Relaxed structures: P21/c Pd7Se2(100) on P-3m1 La2O2S(0001)

2 cells of Pd7Se2(100) on 7 of La2O2S(0001), with [01-1] along [5-4-10]; the film is strained by −0.3% and −2.1% in the plane and +1.9% along its normal. The learned potential PET-MAD placed the film on the substrate, for up to three pairs of terminations. DFT then relaxed up to 6 Å on each side of the interface, with the rest of the substrate held and the rest of the film rigid, and the same atoms of each slab alone.

The strained slab of P21/c Pd7Se2(100) alone (84 Pd and 24 Se atoms), relaxed in r2SCAN+rVV10:
108
Lattice="-2.0212 10.5025 0 -8.0848 -7.0017 0 0 0 28.8" pbc="T T F"
Se -6.052 0.668 6.643
Se -2.002 4.164 6.644
Se -5.155 7.564 6.65
Se -9.198 4.066 6.651
Pd -7.731 -3.393 6.918
Pd -3.696 0.108 6.919
Pd -8.988 1.652 6.916
Pd -4.952 5.151 6.916
Pd -5.046 -3.928 7.868
Pd -8.845 -1.086 7.864
Pd -1.003 -0.428 7.865
Pd -4.805 2.415 7.864
Pd -6.136 -1.348 8.076
Pd -2.096 2.15 8.078
Pd -7.194 3.858 8.074
Pd -3.15 7.359 8.071
Pd -7.508 -5.235 8.785
Pd -3.463 -1.736 8.784
Pd -7.197 1.157 8.781
Pd -3.155 4.658 8.777
Se -6.432 -3.169 9.741
Se -2.388 0.328 9.742
Se -9.392 0.394 9.745
Se -5.349 3.895 9.746
Pd -4.821 0.44 9.913
Pd -9.165 2.815 9.907
Pd -0.781 3.941 9.913
Pd -5.12 6.315 9.907
Pd -7.378 -0.827 10.887
Pd -3.336 2.675 10.886
Pd -7.541 5.151 10.883
Pd -3.498 8.65 10.884
Pd -4.748 -2.234 11.279
Pd -0.706 1.268 11.28
Pd -6.521 2.357 11.273
Pd -2.478 5.858 11.272
Pd -7.214 -3.541 12.22
Pd -3.171 -0.04 12.22
Pd -8.927 1.12 12.223
Pd -4.885 4.621 12.223
Se -5.658 0.218 12.321
Se -8.808 3.598 12.321
Se -1.615 3.719 12.321
Se -4.765 7.098 12.321
Pd -8.609 -1.388 13.473
Pd -4.566 2.113 13.473
Pd -6.801 6.305 13.47
Pd -2.759 9.806 13.47
Pd -5.918 -1.663 13.885
Pd -1.876 1.838 13.885
Pd -6.928 3.589 13.889
Pd -2.885 7.09 13.889
Pd -7.27 -5.439 14.299
Pd -3.227 -1.938 14.299
Pd -7.055 0.869 14.3
Pd -3.013 4.37 14.3
Se -6.174 -3.544 15.449
Se -2.132 -0.043 15.449
Se -9.09 0.077 15.453
Pd -8.972 2.552 15.546
Se -5.048 3.578 15.453
Pd -4.929 6.053 15.546
Pd -8.661 -3.29 15.552
Pd -4.618 0.211 15.552
Pd -7.129 -1.146 16.546
Pd -3.086 2.355 16.546
Pd -7.274 4.841 16.54
Pd -3.232 8.342 16.54
Pd -4.473 -2.45 16.886
Pd -0.43 1.051 16.886
Pd -6.354 2.068 16.896
Pd -2.312 5.569 16.896
Pd -6.951 -3.74 17.815
Pd -2.909 -0.239 17.815
Pd -8.771 0.819 17.823
Pd -4.729 4.32 17.823
Se -5.386 -0.071 17.983
Se -8.582 3.285 17.991
Se -1.344 3.43 17.983
Se -4.539 6.786 17.991
Pd -8.416 -1.674 19.17
Pd -4.373 1.827 19.17
Pd -6.567 6.058 19.173
Pd -2.525 9.559 19.173
Pd -5.687 -1.961 19.52
Pd -1.644 1.54 19.52
Pd -6.665 3.314 19.531
Pd -2.623 6.815 19.531
Pd -6.997 -5.591 19.766
Pd -2.955 -2.09 19.766
Pd -6.932 0.591 19.765
Pd -2.89 4.092 19.765
Pd -8.46 -3.556 21.171
Pd -4.417 -0.055 21.171
Pd -8.737 2.333 21.172
Pd -4.695 5.834 21.172
Se -6.064 -3.714 21.357
Se -2.021 -0.213 21.357
Se -8.922 -0.059 21.368
Se -4.879 3.442 21.368
Pd -6.867 -1.249 21.908
Pd -2.825 2.252 21.908
Pd -7.204 4.585 21.913
Pd -3.162 8.086 21.913
Pd -8.151 -6.081 22.142
Pd -4.109 -2.58 22.142
Pd -6.282 1.659 22.141
Pd -2.24 5.159 22.141
